Relaxed structures from a DFT study of Mo on Hf's site in HfO2 (P21/c)

They can include metastable forms, forms that only their symmetry keeps from distorting, and reference structures, such as a clean host or a free molecule. Many lattices were held, and may come from another functional. Learned potentials proposed many of the starting structures, and made any amorphous part.

A supercell with the defect (47 Hf, 1 Mo and 96 O atoms, charge +2), relaxed in r2SCAN:
144
Lattice="-4.2489 10.3633 -5.2169 4.2489 10.3633 5.2169 11.0918 -5.1816 -5.2374" pbc="T T T"
Hf 7.74 5.393 -8.922
O 6.165 6.516 -7.946
O 6.65 3.852 -7.728
O 6.659 9.035 -7.726
O 8.506 0.898 -7.076
O 8.505 11.255 -7.056
O 3.355 6.055 -7.031
O 8.487 6.052 -7.044
Hf 5.085 4.973 -6.742
Hf 5.084 10.15 -6.747
Hf 7.314 2.381 -6.328
Hf 2.188 7.556 -6.319
Hf 7.295 7.551 -6.319
O -1.372 8.581 -6.066
O 9.022 -1.713 -6.039
O 3.908 3.464 -6.027
O 9.031 3.47 -6.037
O 9.017 8.642 -6.047
O 3.882 8.662 -6.021
O 5.743 1.261 -5.359
O 10.863 6.445 -5.35
O 10.848 -3.941 -5.335
O 10.853 1.251 -5.348
O 0.577 6.447 -5.34
O 5.722 6.444 -5.336
O 0.628 11.626 -5.347
O 5.733 11.63 -5.336
O 6.23 3.929 -5.122
O 0.997 9.104 -5.141
O 6.211 9.104 -5.113
O 8.059 1.71 -4.444
O 2.904 6.914 -4.42
O 8.056 6.888 -4.438
O 8.085 12.045 -4.448
O -2.176 12.079 -4.413
O 2.93 12.089 -4.418
Hf 4.67 2.811 -4.152
Hf 9.763 7.98 -4.151
Hf 9.769 -2.377 -4.139
Hf 9.77 2.811 -4.144
Hf -0.454 7.979 -4.1
Hf 4.643 7.99 -4.134
Hf -0.463 13.158 -4.146
Hf 4.644 13.177 -4.134
Hf 9.758 13.193 -4.137
Hf 6.884 0.21 -3.722
Hf 11.972 0.213 -3.716
Hf 1.759 5.395 -3.699
Hf 6.873 5.4 -3.706
Hf 12.005 5.393 -3.706
Hf 1.751 10.585 -3.704
Hf 6.871 10.575 -3.71
Hf 11.989 10.552 -3.704
Hf 6.871 15.768 -3.713
O 8.589 -0.878 -3.421
O 3.471 4.307 -3.433
O 8.586 4.299 -3.413
O -1.633 9.482 -3.428
O 3.455 9.492 -3.417
O 8.581 9.468 -3.418
O 3.453 14.696 -3.366
O 8.582 14.668 -3.417
O 10.427 11.686 -2.786
O 5.282 1.305 -2.733
O 10.419 1.334 -2.733
O 0.174 6.52 -2.729
O 5.296 6.511 -2.728
O 10.436 6.514 -2.74
O 0.188 11.7 -2.729
O 5.306 11.7 -2.732
O 5.28 16.869 -2.724
O 5.79 -1.341 -2.512
O 0.668 3.83 -2.504
O 5.786 3.831 -2.516
O 10.918 3.851 -2.509
O 0.679 9.027 -2.505
O 5.775 9.031 -2.488
O 10.919 9.033 -2.521
O 0.691 14.221 -2.507
O 5.784 14.212 -2.496
O 2.497 0.837 -1.793
O 7.619 0.884 -1.829
O 2.489 6.043 -1.812
O 12.748 6.047 -1.813
O 7.621 6.066 -1.817
O 7.628 11.239 -1.826
O 2.505 11.254 -1.817
O 2.445 16.527 -1.742
Hf 4.239 -0.184 -1.563
Hf -0.888 4.959 -1.515
Hf 4.212 4.959 -1.548
Hf 9.34 4.968 -1.536
Hf 9.336 10.141 -1.542
Hf -0.888 10.156 -1.516
Hf 4.215 10.154 -1.526
Hf -0.911 15.307 -1.549
Hf 4.275 15.304 -1.507
Hf 1.321 2.368 -1.081
Hf 6.451 2.375 -1.102
Hf 11.55 2.372 -1.098
Hf 1.321 7.556 -1.089
Hf 6.438 7.555 -1.093
Hf 11.558 7.555 -1.103
Hf 1.327 12.743 -1.091
Hf 6.452 12.728 -1.106
Mo 1.357 17.878 -1.114
O 3.046 3.443 -0.823
O 8.143 3.49 -0.788
O 13.264 3.477 -0.799
O 3.043 8.642 -0.807
O 8.143 8.656 -0.801
O 3.021 13.879 -0.787
O -0.134 16.879 -0.226
O 4.859 6.43 -0.121
O 9.984 6.441 -0.125
O 4.873 11.634 -0.124
O 0.252 3.913 0.114
O 5.356 3.93 0.092
O 10.47 3.923 0.109
O 0.261 9.108 0.119
O 10.473 9.103 0.09
O 0.221 14.326 0.104
O 5.364 14.291 0.097
O 0.278 19.435 0.114
O 5.346 9.109 0.156
O 2.016 17.312 0.728
O 2.077 6.892 0.795
O 7.178 6.885 0.811
O 12.301 6.897 0.788
O 2.081 12.086 0.803
O 7.195 12.068 0.792
Hf 3.774 7.968 1.065
Hf 8.905 7.98 1.068
Hf 3.796 13.16 1.086
Hf 5.986 5.368 1.463
Hf 6.036 10.598 1.505
O 2.626 4.318 1.792
O 2.68 9.497 1.824
O 7.716 9.47 1.816
O 2.619 14.689 1.795
O 4.491 6.519 2.507
O 4.456 11.654 2.495
O 4.983 8.887 2.851
Hf 3.355 10.142 3.729
